Relaxed structures: P-6m2 GaSe(0001) on Pa-3 SrN2O6(111)

9 cells of GaSe(0001) on 1 of SrN2O6(111), with [11-20] along [10-1]; the film is strained by −3.7% and −3.7% in the plane and +2.1% along its normal. The learned potential PET-MAD placed the film on the substrate, for up to three pairs of terminations. DFT then relaxed up to 6 Å on each side of the interface, with the rest of the substrate held and the rest of the film rigid, and the same atoms of each slab alone.

The strained slab of P-6m2 GaSe(0001) alone (72 Ga and 72 Se atoms), relaxed in r2SCAN+rVV10:
144
Lattice="10.8668 0 0 -5.4334 9.411 0 0 0 43.2" pbc="T T F"
Se 1.808 0.958 6.878
Se 5.43 0.96 6.876
Se 9.052 0.959 6.878
Se -0.002 4.095 6.877
Se 3.619 4.096 6.876
Se 7.242 4.095 6.877
Se -1.815 7.233 6.877
Se 1.808 7.232 6.877
Se 5.431 7.233 6.878
Ga 1.807 3.05 8.098
Ga 5.429 3.05 8.098
Ga 9.052 3.051 8.099
Ga -0.005 6.186 8.098
Ga 3.619 6.187 8.098
Ga 7.24 6.186 8.098
Ga -1.815 9.324 8.098
Ga 1.806 9.324 8.097
Ga 5.429 9.323 8.098
Ga 1.811 3.047 10.531
Ga 5.434 3.048 10.531
Ga 9.055 3.047 10.532
Ga 0 6.185 10.531
Ga 3.622 6.184 10.531
Ga 7.244 6.184 10.532
Ga -1.812 9.321 10.531
Ga 1.811 9.322 10.532
Ga 5.434 9.321 10.531
Se 1.811 0.956 11.753
Se 5.433 0.956 11.753
Se 9.055 0.956 11.753
Se 0 4.093 11.753
Se 3.622 4.093 11.753
Se 7.244 4.093 11.753
Se -1.812 7.23 11.753
Se 1.811 7.23 11.753
Se 5.433 7.23 11.753
Se 0.005 2.005 15.077
Se 3.628 2.005 15.077
Se 7.25 2.005 15.077
Se -1.806 5.142 15.077
Se 1.817 5.142 15.077
Se 5.439 5.142 15.077
Se -3.617 8.279 15.077
Se 0.005 8.279 15.077
Se 3.628 8.279 15.077
Ga 1.816 0.96 16.294
Ga 5.439 0.96 16.294
Ga 9.061 0.96 16.294
Ga 0.005 4.097 16.294
Ga 3.627 4.097 16.294
Ga 7.25 4.097 16.294
Ga -1.806 7.234 16.294
Ga 1.816 7.234 16.294
Ga 5.439 7.234 16.294
Ga 1.809 0.959 18.72
Ga 5.431 0.959 18.72
Ga 9.053 0.959 18.72
Ga -0.002 4.096 18.72
Ga 3.62 4.096 18.72
Ga 7.242 4.096 18.72
Ga -1.814 7.232 18.72
Ga 1.809 7.232 18.72
Ga 5.431 7.232 18.72
Se -0.003 2.004 19.939
Se 3.619 2.004 19.939
Se 7.242 2.004 19.939
Se -1.814 5.141 19.939
Se 1.808 5.141 19.939
Se 5.431 5.141 19.939
Se -3.625 8.278 19.939
Se -0.003 8.278 19.939
Se 3.62 8.278 19.939
Se 1.816 0.958 23.262
Se 5.438 0.958 23.262
Se 9.06 0.958 23.262
Se 0.005 4.095 23.262
Se 3.627 4.095 23.262
Se 7.249 4.095 23.262
Se -1.806 7.232 23.262
Se 1.816 7.232 23.262
Se 5.438 7.232 23.262
Ga 1.816 3.05 24.48
Ga 5.438 3.05 24.48
Ga 9.06 3.05 24.48
Ga 0.005 6.187 24.48
Ga 3.627 6.187 24.48
Ga 7.249 6.187 24.48
Ga -1.806 9.324 24.48
Ga 1.816 9.324 24.48
Ga 5.438 9.324 24.48
Ga 1.811 3.048 26.906
Ga 5.433 3.048 26.906
Ga 9.056 3.048 26.906
Ga 0 6.185 26.906
Ga 3.622 6.185 26.906
Ga 7.245 6.185 26.906
Ga -1.811 9.322 26.906
Ga 1.811 9.322 26.906
Ga 5.433 9.322 26.906
Se 1.811 0.956 28.127
Se 5.433 0.956 28.127
Se 9.055 0.956 28.127
Se 0 4.093 28.127
Se 3.622 4.093 28.127
Se 7.244 4.093 28.127
Se -1.812 7.23 28.127
Se 1.811 7.23 28.127
Se 5.433 7.23 28.127
Se 0.005 2.005 31.45
Se 3.628 2.005 31.45
Se 7.25 2.005 31.45
Se -1.806 5.142 31.45
Se 1.817 5.142 31.45
Se 5.439 5.142 31.45
Se -3.617 8.279 31.45
Se 0.005 8.279 31.45
Se 3.628 8.279 31.45
Ga 1.818 0.96 32.67
Ga 5.44 0.96 32.67
Ga 9.062 0.96 32.67
Ga 0.006 4.097 32.67
Ga 3.629 4.097 32.67
Ga 7.251 4.097 32.67
Ga -1.805 7.234 32.67
Ga 1.818 7.234 32.67
Ga 5.44 7.234 32.67
Ga 1.814 0.962 35.103
Ga 5.436 0.962 35.103
Ga 9.059 0.962 35.103
Ga 0.003 4.098 35.103
Ga 3.625 4.098 35.103
Ga 7.247 4.098 35.103
Ga -1.808 7.236 35.103
Ga 1.814 7.236 35.103
Ga 5.436 7.236 35.103
Se 0.004 2.008 36.324
Se 3.626 2.008 36.324
Se 7.249 2.008 36.324
Se -1.807 5.145 36.324
Se 1.815 5.145 36.324
Se 5.437 5.145 36.324
Se -3.618 8.282 36.324
Se 0.004 8.282 36.324
Se 3.626 8.282 36.324

The strained slab of P-6m2 GaSe(0001) alone (72 Ga and 72 Se atoms), relaxed in r2SCAN+rVV10:
144
Lattice="10.8668 0 0 -5.4334 9.411 0 0 0 43.2" pbc="T T F"
Se 1.879 1.066 6.883
Se 5.501 1.066 6.883
Se 9.123 1.066 6.883
Se 0.068 4.203 6.883
Se 3.69 4.203 6.883
Se 7.312 4.203 6.883
Se -1.744 7.34 6.883
Se 1.879 7.34 6.883
Se 5.501 7.34 6.883
Ga 0.067 0.021 8.1
Ga 3.69 0.021 8.1
Ga 7.312 0.021 8.1
Ga -1.744 3.158 8.1
Ga 1.878 3.158 8.1
Ga 5.501 3.158 8.1
Ga -3.555 6.295 8.1
Ga 0.067 6.295 8.1
Ga 3.689 6.295 8.1
Ga 0.06 0.019 10.526
Ga 3.682 0.019 10.526
Ga 7.304 0.019 10.526
Ga -1.751 3.156 10.526
Ga 1.871 3.156 10.526
Ga 5.493 3.156 10.526
Ga -3.563 6.293 10.526
Ga 0.06 6.293 10.526
Ga 3.682 6.293 10.526
Se 1.871 1.065 11.745
Se 5.493 1.065 11.745
Se 9.115 1.065 11.745
Se 0.059 4.202 11.745
Se 3.682 4.202 11.745
Se 7.304 4.202 11.745
Se -1.752 7.339 11.745
Se 1.871 7.339 11.745
Se 5.493 7.339 11.745
Se 0.067 0.019 15.068
Se 3.689 0.019 15.068
Se 7.312 0.019 15.068
Se -1.744 3.156 15.068
Se 1.878 3.156 15.068
Se 5.5 3.156 15.068
Se -3.555 6.293 15.068
Se 0.067 6.293 15.068
Se 3.689 6.293 15.068
Ga 0.067 2.11 16.286
Ga 3.689 2.11 16.286
Ga 7.311 2.11 16.286
Ga -1.744 5.247 16.286
Ga 1.878 5.247 16.286
Ga 5.5 5.247 16.286
Ga -3.555 8.384 16.286
Ga 0.067 8.384 16.286
Ga 3.689 8.384 16.286
Ga 0.062 2.108 18.712
Ga 3.684 2.108 18.712
Ga 7.307 2.108 18.712
Ga -1.749 5.245 18.712
Ga 1.873 5.245 18.712
Ga 5.496 5.245 18.712
Ga -3.56 8.382 18.712
Ga 0.062 8.382 18.712
Ga 3.684 8.382 18.712
Se 0.062 0.017 19.932
Se 3.684 0.017 19.932
Se 7.306 0.017 19.932
Se -1.749 3.154 19.932
Se 1.873 3.154 19.932
Se 5.495 3.154 19.932
Se -3.561 6.291 19.932
Se 0.062 6.291 19.932
Se 3.684 6.291 19.932
Se 1.879 1.066 23.256
Se 5.501 1.066 23.256
Se 9.123 1.066 23.256
Se 0.068 4.203 23.256
Se 3.69 4.203 23.256
Se 7.312 4.203 23.256
Se -1.744 7.34 23.256
Se 1.879 7.34 23.256
Se 5.501 7.34 23.256
Ga 0.067 0.021 24.473
Ga 3.69 0.021 24.473
Ga 7.312 0.021 24.473
Ga -1.744 3.158 24.473
Ga 1.878 3.158 24.473
Ga 5.501 3.158 24.473
Ga -3.555 6.295 24.473
Ga 0.067 6.295 24.473
Ga 3.689 6.295 24.473
Ga 0.06 0.019 26.899
Ga 3.682 0.019 26.899
Ga 7.304 0.019 26.899
Ga -1.751 3.156 26.899
Ga 1.871 3.156 26.899
Ga 5.493 3.156 26.899
Ga -3.563 6.293 26.899
Ga 0.06 6.293 26.899
Ga 3.682 6.293 26.899
Se 1.871 1.065 28.118
Se 5.493 1.065 28.118
Se 9.115 1.065 28.118
Se 0.059 4.202 28.118
Se 3.682 4.202 28.118
Se 7.304 4.202 28.118
Se -1.752 7.339 28.118
Se 1.871 7.339 28.118
Se 5.493 7.339 28.118
Se 0.067 0.019 31.441
Se 3.689 0.019 31.441
Se 7.312 0.019 31.441
Se -1.744 3.156 31.441
Se 1.878 3.156 31.441
Se 5.5 3.156 31.441
Se -3.555 6.293 31.441
Se 0.067 6.293 31.441
Se 3.689 6.293 31.441
Ga 0.068 2.11 32.663
Ga 3.69 2.11 32.663
Ga 7.313 2.11 32.663
Ga -1.743 5.247 32.663
Ga 1.879 5.247 32.663
Ga 5.502 5.247 32.663
Ga -3.554 8.384 32.663
Ga 0.068 8.384 32.663
Ga 3.69 8.384 32.663
Ga 0.064 2.112 35.096
Ga 3.686 2.112 35.096
Ga 7.309 2.112 35.096
Ga -1.747 5.249 35.096
Ga 1.875 5.249 35.096
Ga 5.498 5.249 35.096
Ga -3.558 8.386 35.096
Ga 0.064 8.386 35.096
Ga 3.686 8.386 35.096
Se 0.065 0.021 36.317
Se 3.687 0.021 36.317
Se 7.31 0.021 36.317
Se -1.746 3.158 36.317
Se 1.876 3.158 36.317
Se 5.499 3.158 36.317
Se -3.557 6.295 36.317
Se 0.065 6.295 36.317
Se 3.687 6.295 36.317
